Relaxed structures from a DFT study of randomly placed B atoms on C sites in WC (P-6m2); 11.8 per 100 lattice sites, or 24% of the C sites

They can include metastable forms, forms that only their symmetry keeps from distorting, and reference structures, such as a clean host or a free molecule. Many lattices were held, and may come from another functional. Learned potentials proposed many of the starting structures, and made any amorphous part.

A periodic cell (24 B, 78 C and 102 W atoms), relaxed in PBEsol with the lattice free:
204
Lattice="8.7376 0.0017 -8.5714 5.8279 10.0865 5.7152 7.2804 -7.5617 8.572" pbc="T T T"
W 8.736 0.008 -8.556
W 5.839 0.013 -5.716
W 8.74 0.001 -5.708
W 10.181 2.52 -5.715
C 11.64 -3.366 -4.275
C 7.286 -0.835 -4.293
C 10.182 -0.847 -4.277
C 8.734 1.676 -4.283
C 11.647 1.691 -4.29
B 10.195 4.214 -4.288
W 10.2 -2.518 -2.854
W 13.108 -2.532 -2.859
W 5.83 0.004 -2.867
W 8.737 -0.006 -2.859
W 11.636 0.009 -2.865
W 7.286 2.5 -2.855
W 10.193 2.503 -2.856
W 13.1 2.521 -2.861
W 2.929 -0.013 -2.828
W 11.669 5.033 -2.841
W 13.123 7.583 -2.835
C 8.745 -3.353 -1.428
C 11.655 -3.359 -1.432
C 14.553 -3.358 -1.427
C 4.381 -0.841 -1.419
C 7.292 -0.838 -1.443
C 10.193 -0.84 -1.438
B 13.105 -0.847 -1.429
C 5.823 1.674 -1.437
C 8.736 1.662 -1.439
C 11.65 1.669 -1.435
C 14.572 1.677 -1.441
C 7.278 4.188 -1.434
C 10.196 4.193 -1.444
C 13.124 4.203 -1.425
C 11.661 6.745 -1.439
C 14.569 6.731 -1.417
C 13.116 9.259 -1.415
W 11.651 -5.035 -0.006
W 14.564 -5.036 -0.003
W 7.317 -2.491 -0.003
W 10.201 -2.521 -0.008
W 13.104 -2.537 0.004
W 16 -2.509 0.001
W 2.893 -0.006 -0.013
W 5.843 0.002 -0.017
W 8.745 -0.002 -0.005
W 11.641 -0.009 -0.007
W 14.575 0.015 0
W 4.382 2.524 -0.012
W 7.284 2.5 -0.009
W 10.176 2.513 -0.03
W 13.117 2.516 -0.032
W 16.004 2.539 -0.011
W 8.732 5.016 -0.034
W 11.65 5.069 -0.03
W 14.58 5.058 -0.008
W 10.24 7.59 0.002
W 13.119 7.569 0.004
W 16.024 7.568 0.012
C 13.109 -5.879 1.414
C 16.017 -5.879 1.424
B 5.82 -3.356 1.424
C 8.745 -3.354 1.418
C 11.636 -3.361 1.413
C 14.564 -3.369 1.426
C 17.474 -3.368 1.415
C 1.458 -0.831 1.441
B 4.36 -0.825 1.435
C 7.283 -0.832 1.436
C 10.196 -0.849 1.42
C 13.098 -0.834 1.41
C 16.031 -0.83 1.407
B 2.926 1.666 1.437
C 5.833 1.682 1.424
C 8.738 1.683 1.421
B 11.639 1.703 1.425
C 14.558 1.704 1.427
B 17.481 1.693 1.419
C 4.388 4.193 1.424
B 7.288 4.196 1.436
B 10.2 4.195 1.429
B 13.104 4.207 1.418
C 16.017 4.217 1.426
B 8.735 6.705 1.432
C 11.667 6.724 1.432
C 14.575 6.724 1.426
C 10.208 9.262 1.426
W 14.567 -5.056 2.842
W 8.726 -5.032 2.845
W 11.667 -5.029 2.838
W 10.189 -2.526 2.849
W 13.091 -2.532 2.822
W 16.019 -2.499 2.82
W 8.757 0.003 2.838
W 14.571 -0.003 2.816
W 17.472 0.001 2.85
W 16.015 2.547 2.85
W 2.928 5.02 2.829
W 10.222 7.592 2.84
W 13.132 7.574 2.842
W 4.36 -2.524 2.897
W 7.288 -2.522 2.855
W 2.897 -0.008 2.89
W 5.82 0.008 2.857
W 11.644 -0.008 2.85
W 4.386 2.529 2.871
W 7.282 2.499 2.873
W 10.172 2.51 2.894
W 13.106 2.521 2.871
W 18.933 2.54 2.89
W 8.738 5.025 2.91
W 17.478 5.048 2.862
W 5.818 5.052 2.88
W 11.647 5.056 2.881
W 14.576 5.059 2.865
W 7.24 7.568 2.891
B 10.201 -5.885 4.28
C 13.113 -5.875 4.285
C 5.831 -3.366 4.285
C 8.735 -3.366 4.292
C 11.659 -3.362 4.274
B 14.561 -3.359 4.274
B 13.103 -0.857 4.278
B 18.935 -0.856 4.293
C 4.373 -0.835 4.3
B 7.295 -0.831 4.281
C 10.192 -0.836 4.284
C 16.014 -0.839 4.281
C 5.819 1.683 4.301
C 8.732 1.668 4.305
C 11.643 1.677 4.288
B 14.569 1.672 4.302
C 17.477 1.688 4.279
C 20.391 1.684 4.301
C 4.363 4.206 4.298
C 7.275 4.196 4.304
C 10.193 4.197 4.308
C 13.109 4.208 4.287
C 16.03 4.216 4.291
C 18.935 4.218 4.3
C 5.818 6.73 4.316
B 8.737 6.733 4.287
B 11.66 6.741 4.308
C 7.272 9.242 4.296
W 8.733 -5.05 5.714
W 5.823 -5.04 5.72
W 11.66 -5.032 5.715
W 7.263 -2.524 5.716
W 10.204 -2.516 5.694
W 13.097 -2.538 5.733
W 16.017 -2.516 5.713
W 5.821 0.012 5.716
W 8.749 0.004 5.719
W 11.638 0.02 5.722
W 14.555 -0.026 5.702
W 17.477 0.027 5.708
W 7.279 2.519 5.719
W 10.182 2.517 5.723
W 13.071 2.534 5.717
W 16.06 2.549 5.706
W 18.946 2.529 5.722
W 5.828 5.044 5.723
W 8.742 5.032 5.749
W 11.645 5.014 5.733
W 14.563 5.046 5.711
W 7.271 7.578 5.749
W 10.173 7.581 5.727
C 10.192 -5.874 7.142
B 8.733 -3.351 7.142
C 11.635 -3.359 7.149
C 10.193 -0.854 7.138
C 7.273 -0.839 7.136
C 13.098 -0.837 7.129
C 8.729 1.681 7.147
B 14.571 1.682 7.129
C 17.502 1.7 7.138
C 7.287 4.207 7.142
C 10.192 4.211 7.147
C 13.101 4.215 7.141
C 16.026 4.215 7.143
C 7.275 -5.874 7.159
B 16.03 -0.814 7.168
C 11.645 1.686 7.15
C 8.743 6.73 7.159
W 10.184 2.539 8.548
W 8.732 -5.044 8.572
W 10.204 -2.525 8.579
W 13.098 -2.519 8.565
W 8.746 -0.018 8.553
W 11.637 -0.009 8.563
W 14.513 -0.022 8.586
W 16.059 2.526 8.553
W 13.093 2.553 8.563
W 8.74 5.05 8.588
W 11.646 5.037 8.596
C 10.193 -0.832 10.002
C 13.09 -0.846 10.005
B 11.649 1.695 10.001
B 14.56 1.695 10.001
C 10.189 4.2 10.011
C 13.108 4.209 10.008
W 11.646 0.007 11.438
W 13.109 2.549 11.469

A periodic cell (24 B, 78 C and 102 W atoms), relaxed in PBEsol with the lattice free:
204
Lattice="-5.8252 10.0859 -2.8573 -5.8245 0 11.4277 10.1936 7.5639 5.7141" pbc="T T T"
W -5.804 10.103 -2.836
C -4.355 9.248 -1.427
W -1.445 2.512 0.044
W -2.91 5.061 0.03
W -4.344 7.571 -0.009
W -1.456 7.561 -0.003
W -5.815 10.092 0.011
W -2.91 10.08 0.004
W -1.459 12.617 -0.013
C -1.446 4.206 1.439
C 1.455 4.193 1.445
C -2.91 6.736 1.444
C 0.006 6.725 1.435
C -4.369 9.248 1.424
C -1.449 9.247 1.421
C -7.275 9.251 1.439
B 1.447 9.253 1.435
C -2.913 11.77 1.427
B 0.01 11.758 1.419
B 1.447 14.275 1.446
C 0.014 1.685 1.452
W -1.44 7.567 2.844
W -2.912 10.078 2.84
W -1.46 12.62 2.846
W -1.451 2.521 2.873
W 1.442 2.527 2.87
W -2.913 5.03 2.853
W -0.005 5.044 2.863
W 2.905 5.025 2.868
W -4.366 7.577 2.857
W 1.451 7.553 2.89
W 4.364 7.557 2.891
W -8.725 10.091 2.867
W -5.82 10.092 2.859
W -0.023 10.076 2.881
W 2.911 10.087 2.896
W 1.469 12.571 2.869
W 4.36 12.618 2.853
W 2.952 15.14 2.881
C -2.905 1.681 4.285
C -0.006 1.677 4.29
C -4.356 4.198 4.295
C -1.457 4.198 4.283
C 1.447 4.207 4.29
C 4.361 4.206 4.285
C -5.818 6.73 4.287
B -2.908 6.723 4.284
C -0.007 6.718 4.298
C 2.911 6.717 4.298
C 5.827 6.725 4.297
C -4.375 9.243 4.286
C -1.469 9.224 4.286
C 1.457 9.238 4.299
C 4.382 9.248 4.299
B 7.292 9.25 4.299
C -7.272 9.261 4.299
C -5.833 11.767 4.277
B -2.926 11.763 4.293
C -0.001 11.765 4.284
C 2.925 11.762 4.293
B 5.842 11.765 4.294
C -1.464 14.297 4.27
B 1.449 14.296 4.287
C 4.386 14.287 4.296
C 2.929 16.823 4.29
W -4.352 2.516 5.715
W -1.455 2.52 5.717
W 1.441 2.527 5.702
W -2.899 5.037 5.713
W -0.005 5.041 5.712
W 2.898 5.046 5.709
W -5.831 5.05 5.704
W 5.793 5.061 5.711
W -7.277 7.574 5.721
W -4.386 7.56 5.721
W -1.445 7.556 5.719
W 1.459 7.557 5.717
W 4.361 7.569 5.719
W -2.914 10.042 5.704
W -8.721 10.092 5.716
W -5.819 10.093 5.71
W -0.007 10.068 5.706
W 2.914 10.076 5.724
W -4.41 12.621 5.702
W -1.427 12.634 5.69
W 1.474 12.58 5.704
W 4.357 12.606 5.72
W -0.035 15.152 5.715
W 2.937 15.165 5.712
W 7.273 7.547 5.753
W 5.814 10.076 5.75
C -2.907 1.678 7.146
B -4.368 4.197 7.143
C -1.452 4.199 7.139
C 1.44 4.202 7.127
C -5.835 6.722 7.137
C -2.914 6.715 7.138
C 0.002 6.712 7.135
C 2.904 6.719 7.135
C 5.82 6.724 7.144
C -7.273 9.248 7.135
C -4.374 9.247 7.143
C -1.461 9.239 7.138
C 1.449 9.239 7.125
C -10.189 9.255 7.15
C -5.83 11.764 7.134
B -2.919 11.761 7.112
C 2.917 11.766 7.148
C 5.816 11.774 7.145
C -1.463 14.292 7.141
B 1.471 14.294 7.123
C 4.36 9.247 7.156
C 7.288 9.243 7.161
B 0.007 11.766 7.159
B 4.363 14.294 7.154
W 2.898 5.027 8.547
W -1.453 7.558 8.548
W 4.376 7.561 8.545
W -4.365 2.51 8.586
W -1.464 2.52 8.565
W -2.901 5.039 8.57
W -0.006 5.045 8.561
W -5.821 5.058 8.578
W -7.281 7.564 8.571
W -4.381 7.567 8.551
W 1.452 7.563 8.55
W 7.288 7.567 8.59
W -0.012 10.047 8.566
W -8.731 10.073 8.556
W -5.829 10.09 8.559
W -2.913 10.064 8.566
W 2.893 10.088 8.557
W 5.844 10.093 8.571
W -4.39 12.61 8.566
W -1.483 12.615 8.564
W 1.495 12.628 8.592
W 4.383 12.591 8.589
W 0.004 15.141 8.572
W 2.92 15.155 8.608
C -5.83 1.683 10.009
C -2.908 1.682 10.005
B -7.293 4.195 10.011
C -4.369 4.206 9.986
C -1.457 4.198 9.989
C 1.442 4.198 9.987
C -8.73 6.716 9.993
C -5.832 6.725 9.991
B -2.919 6.715 10.002
C 0.003 6.722 9.975
B 2.915 6.732 9.996
C 5.827 6.735 9.997
C -7.296 9.236 9.983
C -4.381 9.238 9.978
C -1.452 9.237 9.996
C 1.457 9.243 9.989
B 4.367 9.244 9.989
B -8.748 11.765 9.99
C -5.839 11.767 9.989
C -2.907 11.767 9.975
B -0.002 11.775 9.988
C 2.915 11.76 10.011
C -4.379 14.294 9.994
B -1.445 14.29 10.009
C 1.459 14.298 10.015
C 0.024 16.813 10.013
W -4.381 2.531 11.422
W -1.444 2.521 11.406
W -2.913 4.997 11.432
W -0.008 5.049 11.415
W 2.885 5.016 11.395
W -5.805 5.053 11.446
W -4.394 7.574 11.413
W -1.444 7.566 11.403
W 1.429 7.585 11.412
W 4.403 7.564 11.438
W -5.853 10.08 11.391
W -2.92 10.088 11.393
W 0.012 10.093 11.42
W 2.905 10.093 11.431
W -4.353 12.59 11.391
W 1.468 12.626 11.441
W -2.919 15.104 11.431
W -1.468 12.588 11.462
W 0.018 15.144 11.452
C -1.459 4.197 12.848
B -2.919 6.725 12.848
C -0.022 6.724 12.849
C 4.387 9.248 12.845
B 2.919 6.715 12.851
B -1.479 9.238 12.854
C 1.456 9.247 12.857
C -2.921 11.746 12.858
C 0.004 11.767 12.854
C 2.926 11.774 12.856
C -1.454 14.297 12.855
C 1.462 14.304 12.86
W -0.016 5.05 14.264
W 1.423 7.563 14.265
W 4.403 7.58 14.291
W 0.003 10.094 14.271
W 2.938 10.074 14.263
W 1.461 12.623 14.263
W 0.005 15.131 14.294
B 2.909 6.739 15.709

A periodic cell (24 B, 78 C and 102 W atoms), relaxed in PBEsol with the lattice free:
204
Lattice="-7.2738 7.5643 5.7144 -10.1937 -7.5726 -2.8595 1.4533 -7.5648 11.4276" pbc="T T T"
B -10.195 -5.888 -1.429
C -7.277 -5.883 -1.425
W -10.2 -7.601 -0.019
W -11.652 -5.028 -0.006
W -8.697 -5.021 0.002
W -5.817 -5.047 0.013
W -7.272 -2.533 -0.009
W -4.375 -2.521 0.002
C -8.748 -8.41 1.431
B -10.193 -5.892 1.413
C -7.269 -5.877 1.433
B -14.574 -3.378 1.43
C -11.644 -3.369 1.436
C -8.725 -3.362 1.433
C -5.819 -3.368 1.424
C -2.924 -3.368 1.434
C -4.371 -0.85 1.412
C -1.459 -0.85 1.42
C -10.18 -0.842 1.431
B -7.261 -0.847 1.425
W -8.769 -10.099 2.825
W -7.26 -7.566 2.848
W -1.462 -2.556 2.844
W -10.193 -2.513 2.845
W -2.916 -0.033 2.834
W -7.269 2.508 2.836
W -4.408 2.522 2.835
W -10.199 -7.577 2.869
W -8.718 -5.055 2.853
W -2.917 -5.052 2.861
W -11.65 -5.04 2.88
W -5.813 -5.045 2.856
W -13.095 -2.554 2.876
W -7.263 -2.532 2.855
W -4.367 -2.526 2.855
W -14.595 0 2.888
W -11.612 0.028 2.877
W -8.731 -0.006 2.866
W -5.807 0.005 2.874
C -10.187 -10.944 4.279
C -11.643 -8.423 4.281
B -8.71 -8.426 4.289
C -5.821 -8.418 4.281
C -13.103 -5.89 4.294
C -10.184 -5.896 4.273
C -7.266 -5.901 4.273
C -4.366 -5.889 4.285
C -14.559 -3.367 4.294
C -11.641 -3.357 4.294
B -8.734 -3.363 4.307
C -5.81 -3.363 4.278
C -2.914 -3.369 4.277
B -1.468 -0.855 4.289
C -16.024 -0.843 4.294
B -13.092 -0.837 4.295
C -10.184 -0.837 4.294
C -7.273 -0.839 4.279
C -4.362 -0.848 4.298
C -11.628 1.689 4.305
B -8.728 1.686 4.301
C -5.829 1.683 4.298
B -2.918 1.676 4.279
C -10.188 4.204 4.287
B -7.273 4.193 4.286
W -8.762 -10.098 5.739
W -5.828 -10.084 5.749
W -10.199 -7.567 5.708
W -7.25 -7.568 5.719
W -4.361 -7.583 5.698
W -8.727 -5.09 5.702
W -14.579 -5.045 5.701
W -11.626 -5.041 5.693
W -5.835 -5.038 5.693
W -2.904 -5.044 5.699
W -16.021 -2.529 5.715
W -13.111 -2.541 5.723
W -10.224 -2.499 5.714
W -7.239 -2.501 5.711
W -4.36 -2.531 5.709
W -1.46 -2.545 5.718
W -14.573 0.008 5.735
W -11.631 0.014 5.735
W -8.727 -0.022 5.735
W -5.825 -0.004 5.719
W -2.928 -0.009 5.74
W -10.195 2.533 5.734
W -7.267 2.51 5.749
W -4.388 2.505 5.743
W -8.748 5.037 5.722
W -5.824 5.06 5.745
C -8.747 -13.464 7.14
C -10.205 -10.938 7.129
B -11.66 -8.42 7.144
C -8.728 -8.409 7.126
C -2.914 -8.399 7.146
B -13.11 -5.904 7.123
C -10.177 -5.888 7.13
C -7.266 -5.884 7.146
B -4.363 -5.89 7.13
C -1.461 -5.884 7.136
C -14.57 -3.372 7.131
C -11.636 -3.361 7.139
B -8.722 -3.353 7.11
C -5.82 -3.363 7.14
C -2.917 -3.377 7.141
C -4.385 -0.858 7.141
C -13.096 -0.836 7.125
C -7.286 -10.93 7.155
C -5.806 -8.407 7.153
C -10.189 -0.836 7.159
C -7.272 -0.844 7.158
C -11.644 1.683 7.156
C -8.739 1.673 7.151
C -5.831 1.664 7.163
C -7.279 4.196 7.151
W -10.201 -12.616 8.521
W -10.157 -7.567 8.548
W -14.594 -5.041 8.549
W -11.63 -5.038 8.52
W -13.108 -2.512 8.543
W -1.456 -2.536 8.549
W -2.932 -0.013 8.542
W -7.288 -12.595 8.58
W -11.656 -10.144 8.557
W -8.742 -10.09 8.572
W -5.821 -10.093 8.582
W -13.139 -7.593 8.556
W -7.266 -7.585 8.555
W -4.373 -7.58 8.574
W -1.466 -7.564 8.558
W -0.008 -5.053 8.553
W -8.722 -5.021 8.551
W -5.823 -5.033 8.558
W -2.904 -5.045 8.567
W -10.179 -2.508 8.578
W -7.261 -2.514 8.583
W -4.367 -2.528 8.562
W -11.64 -0.001 8.575
W -8.731 -0.002 8.578
W -5.827 -0.003 8.573
W -7.288 2.511 8.58
C -10.183 -10.943 9.976
C -7.28 -10.922 9.993
C -4.364 -10.926 10.004
B -11.637 -8.405 9.985
C -8.731 -8.414 9.994
C -5.826 -8.41 10.004
C -2.912 -8.412 9.989
B -13.095 -5.866 10.001
B -10.181 -5.876 10.005
B -7.29 -5.888 9.998
C -4.378 -5.885 9.982
C -1.464 -5.896 9.989
B -14.561 -3.353 9.995
B -11.65 -3.368 10.005
C -8.728 -3.358 10.004
C -5.818 -3.363 10.004
C -2.916 -3.363 9.984
C -10.177 -0.842 10
C -7.281 -0.839 10.004
C -4.377 -0.846 9.985
C -8.734 1.671 9.997
C -5.837 1.677 9.987
C -7.292 4.189 9.989
W -11.641 -10.128 11.404
W -8.729 -10.09 11.425
W -13.129 -7.598 11.426
W -7.282 -7.57 11.427
W -4.356 -7.557 11.411
W -1.455 -7.584 11.399
W -14.593 -5.04 11.442
W -5.814 -5.043 11.433
W -2.93 -5.046 11.4
W -10.168 -2.513 11.448
W -7.272 -2.52 11.426
W -4.372 -2.523 11.412
W -8.735 0.002 11.427
W -5.833 0.001 11.421
W -7.283 2.512 11.425
W -10.167 -7.559 11.451
W -11.632 -5.041 11.485
W -8.722 -5.01 11.463
C -4.367 -5.897 12.835
B -1.457 -5.887 12.842
C -5.828 -3.36 12.846
C -2.917 -3.373 12.842
C -7.281 -0.835 12.848
C -4.386 -0.836 12.839
C -14.57 -8.424 12.854
B -11.656 -8.422 12.871
B -13.103 -5.901 12.863
C -10.18 -5.882 12.875
C -7.275 -5.891 12.858
C -11.634 -3.36 12.878
C -8.729 -3.349 12.866
C -5.826 1.681 12.852
W -4.378 -2.504 14.249
W -11.628 -5.041 14.325
W -8.734 -5.026 14.292
W -10.189 -2.518 14.294
W -7.291 -2.517 14.276
W -5.833 0 14.273
C -7.285 -0.854 15.696
W -5.842 -0.014 17.117

A periodic cell (102 C and 102 W atoms), relaxed in PBEsol with the lattice free:
204
Lattice="8.6977 -0.0003 -8.4796 5.7994 10.038 5.6544 7.2478 -7.5261 8.4789" pbc="T T T"
W 5.798 0 -5.653
W 8.698 0 -5.653
W 10.147 2.509 -5.653
C 11.597 -3.345 -4.24
C 7.248 -0.836 -4.24
C 10.147 -0.836 -4.24
C 8.698 1.673 -4.24
C 11.597 1.673 -4.24
C 10.148 4.182 -4.239
W 10.147 -2.509 -2.827
W 13.046 -2.508 -2.827
W 2.899 0 -2.826
W 5.798 0 -2.826
W 8.698 0 -2.826
W 11.597 0 -2.826
W 7.248 2.509 -2.826
W 10.148 2.51 -2.826
W 13.047 2.51 -2.826
W 8.698 5.019 -2.826
W 11.597 5.019 -2.826
W 13.047 7.528 -2.825
C 8.698 -3.345 -1.414
C 11.597 -3.345 -1.414
C 14.496 -3.344 -1.414
C 4.349 -0.836 -1.413
C 7.248 -0.836 -1.413
C 10.148 -0.836 -1.413
C 13.047 -0.835 -1.413
C 5.799 1.673 -1.413
C 8.698 1.673 -1.413
C 11.597 1.674 -1.413
C 14.497 1.674 -1.413
C 7.249 4.182 -1.413
C 10.148 4.183 -1.413
C 13.047 4.183 -1.413
C 11.598 6.692 -1.412
C 14.497 6.692 -1.412
C 13.048 9.201 -1.412
W 11.597 -5.018 0
W 14.496 -5.017 0
W 7.248 -2.509 0
W 10.147 -2.508 0
W 13.047 -2.508 0
W 15.946 -2.508 0
W 0 0 0
W 2.899 0 0
W 5.798 0 0
W 8.698 0.001 0
W 11.597 0.001 0
W 14.496 0.001 0
W 4.349 2.509 0
W 7.248 2.51 0
W 10.148 2.51 0
W 13.047 2.51 0.001
W 15.946 2.51 0.001
W 5.799 5.019 0.001
W 8.698 5.019 0.001
W 11.597 5.019 0.001
W 14.497 5.019 0.001
W 10.148 7.528 0.001
W 13.047 7.529 0.001
W 15.947 7.529 0.001
C 13.046 -5.854 1.413
C 15.946 -5.853 1.413
C 5.799 -3.345 1.413
C 8.698 -3.345 1.413
C 11.597 -3.344 1.413
C 14.496 -3.344 1.413
C 17.396 -3.344 1.413
C 1.45 -0.836 1.413
C 4.349 -0.836 1.413
C 7.248 -0.835 1.413
C 10.148 -0.835 1.413
C 13.047 -0.835 1.413
C 15.946 -0.835 1.413
C 2.899 1.673 1.413
C 5.799 1.673 1.413
C 8.698 1.674 1.413
C 11.597 1.674 1.414
C 14.497 1.674 1.414
C 17.396 1.674 1.414
C 4.349 4.183 1.414
C 7.249 4.183 1.414
C 10.148 4.183 1.414
C 13.047 4.183 1.414
C 15.947 4.184 1.414
C 8.698 6.692 1.414
C 11.598 6.692 1.414
C 14.497 6.693 1.414
C 10.148 9.201 1.415
W 8.697 -5.017 2.826
W 11.597 -5.017 2.826
W 14.496 -5.017 2.826
W 4.349 -2.509 2.826
W 7.248 -2.508 2.826
W 10.147 -2.508 2.826
W 13.047 -2.508 2.827
W 15.946 -2.508 2.827
W 2.899 0 2.827
W 5.798 0.001 2.827
W 8.698 0.001 2.827
W 11.597 0.001 2.827
W 14.496 0.001 2.827
W 17.396 0.002 2.827
W 4.349 2.51 2.827
W 7.248 2.51 2.827
W 10.148 2.51 2.827
W 13.047 2.511 2.827
W 15.946 2.511 2.827
W 18.846 2.511 2.827
W 2.9 5.019 2.827
W 5.799 5.019 2.827
W 8.698 5.019 2.827
W 11.597 5.019 2.827
W 14.497 5.02 2.828
W 17.396 5.02 2.828
W 7.249 7.528 2.828
W 10.148 7.529 2.828
W 13.047 7.529 2.828
C 10.147 -5.853 4.239
C 13.046 -5.853 4.239
C 5.798 -3.344 4.239
C 8.698 -3.344 4.239
C 11.597 -3.344 4.24
C 14.496 -3.344 4.24
C 4.349 -0.835 4.24
C 7.248 -0.835 4.24
C 10.148 -0.835 4.24
C 13.047 -0.835 4.24
C 15.946 -0.834 4.24
C 18.845 -0.834 4.24
C 5.799 1.674 4.24
C 8.698 1.674 4.24
C 11.597 1.674 4.24
C 14.497 1.675 4.24
C 17.396 1.675 4.24
C 20.295 1.675 4.24
C 4.349 4.183 4.24
C 7.249 4.183 4.24
C 10.148 4.183 4.24
C 13.047 4.184 4.24
C 15.947 4.184 4.241
C 18.846 4.184 4.241
C 5.799 6.692 4.241
C 8.698 6.692 4.241
C 11.598 6.693 4.241
C 7.249 9.201 4.241
W 5.798 -5.017 5.653
W 8.697 -5.017 5.653
W 11.597 -5.017 5.653
W 7.248 -2.508 5.653
W 10.147 -2.508 5.653
W 13.046 -2.508 5.653
W 5.799 0.001 5.653
W 8.698 0.001 5.653
W 11.597 0.002 5.653
W 14.496 0.002 5.653
W 17.396 0.002 5.654
W 7.248 2.51 5.654
W 10.148 2.511 5.654
W 13.047 2.511 5.654
W 15.946 2.511 5.654
W 18.846 2.511 5.654
W 5.799 5.019 5.654
W 8.698 5.02 5.654
W 11.597 5.02 5.654
W 14.497 5.02 5.654
W 7.249 7.529 5.654
W 10.148 7.529 5.654
C 7.248 -5.853 7.066
C 10.147 -5.853 7.066
C 8.698 -3.344 7.066
C 11.597 -3.344 7.066
C 7.248 -0.835 7.066
C 10.148 -0.835 7.066
C 13.047 -0.834 7.066
C 15.946 -0.834 7.067
C 8.698 1.674 7.067
C 11.597 1.675 7.067
C 14.497 1.675 7.067
C 17.396 1.675 7.067
C 7.249 4.183 7.067
C 10.148 4.184 7.067
C 13.047 4.184 7.067
C 15.947 4.184 7.067
C 8.699 6.693 7.067
W 8.697 -5.017 8.479
W 10.147 -2.507 8.48
W 8.698 0.002 8.48
W 11.597 0.002 8.48
W 14.496 0.002 8.48
W 10.148 2.511 8.48
W 13.047 2.511 8.48
W 15.946 2.511 8.48
W 8.698 5.02 8.481
W 11.598 5.02 8.481
C 10.148 -0.834 9.893
C 13.047 -0.834 9.893
C 11.597 1.675 9.893
C 14.497 1.675 9.893
C 10.148 4.184 9.894
C 13.047 4.184 9.894
W 11.597 0.002 11.307
W 13.047 2.512 11.307
